Relaxed crystal structures

RbAg2FeV2O8 (P-3), relaxed in r2SCAN:
{"group": "P-3", "cell": {"a": 5.457, "c": 7.418}, "sites": [["Rb", "1a", 0, 0, 0], ["Ag", "2d", "1/3", "2/3", 0.2673], ["Fe", "1b", 0, 0, 0.5], ["V", "2d", "1/3", "2/3", 0.7301], ["O", "2d", "1/3", "2/3", 0.9534], ["O", "6g", 0.0787, 0.3315, 0.6567]]}

RbFe(SO4)2 (P-3), relaxed in r2SCAN:
{"group": "P-3", "cell": {"a": 4.877, "c": 8.301}, "sites": [["Rb", "1a", 0, 0, 0], ["Fe", "1b", 0, 0, 0.5], ["S", "2d", "1/3", "2/3", 0.7037], ["O", "2d", "1/3", "2/3", 0.8786], ["O", "6g", 0.0715, 0.3597, 0.643]]}

RbFeF3 (P4/mmm), relaxed in r2SCAN:
{"group": "P4/mmm", "cell": {"a": 4.228, "c": 4.053}, "sites": [["Rb", "1d", 0.5, 0.5, 0.5], ["Fe", "1a", 0, 0, 0], ["F", "2f", 0, 0.5, 0], ["F", "1b", 0, 0, 0.5]]}

Rb2FeF4 (I4/mmm), relaxed in r2SCAN:
{"group": "I4/mmm", "cell": {"a": 4.243, "c": 13.463}, "sites": [["Rb", "4e", 0, 0, 0.3571], ["Fe", "2a", 0, 0, 0], ["F", "4c", 0, 0.5, 0], ["F", "4e", 0, 0, 0.1482]]}

Rb2MgFeF6 (I4/mmm), relaxed in r2SCAN:
{"group": "I4/mmm", "cell": {"a": 5.865, "c": 8.084}, "sites": [["Rb", "4d", 0, 0.5, 0.25], ["Fe", "2a", 0, 0, 0], ["Mg", "2b", 0, 0, 0.5], ["F", "8h", 0.2583, 0.2583, 0], ["F", "4e", 0, 0, 0.2483]]}

CsRbMgFeF6 (I-4m2), relaxed in r2SCAN:
{"group": "I-4m2", "cell": {"a": 5.961, "c": 8.196}, "sites": [["Rb", "2c", 0, 0.5, 0.25], ["Cs", "2d", 0, 0.5, 0.75], ["Fe", "2a", 0, 0, 0], ["Mg", "2b", 0, 0, 0.5], ["F", "8g", 0.2594, 0.2594, 0], ["F", "4e", 0, 0, 0.2459]]}

RbBe3FeF9 (P-6), relaxed in r2SCAN:
{"group": "P-6", "cell": {"a": 6.581, "c": 5.133}, "sites": [["Rb", "1e", "2/3", "1/3", 0], ["Fe", "1c", "1/3", "2/3", 0], ["Be", "3k", 0.0681, 0.2819, 0.5], ["F", "3k", 0.245, 0.1874, 0.5], ["F", "6l", 0.0896, 0.4188, 0.2517]]}

RbFeScF6 (I-4m2), relaxed in r2SCAN:
{"group": "I-4m2", "cell": {"a": 5.847, "c": 8.102}, "sites": [["Rb", "2c", 0, 0.5, 0.25], ["Fe", "2a", 0, 0, 0], ["Sc", "2b", 0, 0, 0.5], ["F", "8g", 0.2561, 0.2561, 0], ["F", "4e", 0, 0, 0.2477]]}

RbFeHfF7 (Amm2), relaxed in r2SCAN:
{"group": "Amm2", "cell": {"a": 4.109, "b": 6.637, "c": 10.74}, "sites": [["Rb", "2b", 0.5, 0, 0], ["Hf", "2a", 0, 0, 0.3168], ["Fe", "2a", 0, 0, 0.7008], ["F", "2a", 0, 0, 0.5071], ["F", "2b", 0.5, 0, 0.3157], ["F", "2b", 0.5, 0, 0.7203], ["F", "4d", 0, 0.2976, 0.3688], ["F", "4d", 0, 0.1789, 0.1609]]}

RbFeAl2F9 (Cmmm), relaxed in PBE:
{"group": "Cmmm", "cell": {"a": 7.29, "b": 12.759, "c": 3.773}, "sites": [["Rb", "2d", 0, 0, 0.5], ["Fe", "2b", 0.5, 0, 0], ["Al", "4e", 0.25, 0.25, 0], ["F", "2c", 0.5, 0, 0.5], ["F", "4f", 0.25, 0.25, 0.5], ["F", "4i", 0, 0.2371, 0], ["F", "8p", 0.2653, 0.1096, 0]]}

RbFeAl2F9 (Cmmm), relaxed in r2SCAN:
{"group": "Cmmm", "cell": {"a": 7.183, "b": 12.466, "c": 3.736}, "sites": [["Rb", "2d", 0, 0, 0.5], ["Fe", "2b", 0.5, 0, 0], ["Al", "4e", 0.25, 0.25, 0], ["F", "2c", 0.5, 0, 0.5], ["F", "4f", 0.25, 0.25, 0.5], ["F", "4i", 0, 0.2387, 0], ["F", "8p", 0.263, 0.1081, 0]]}
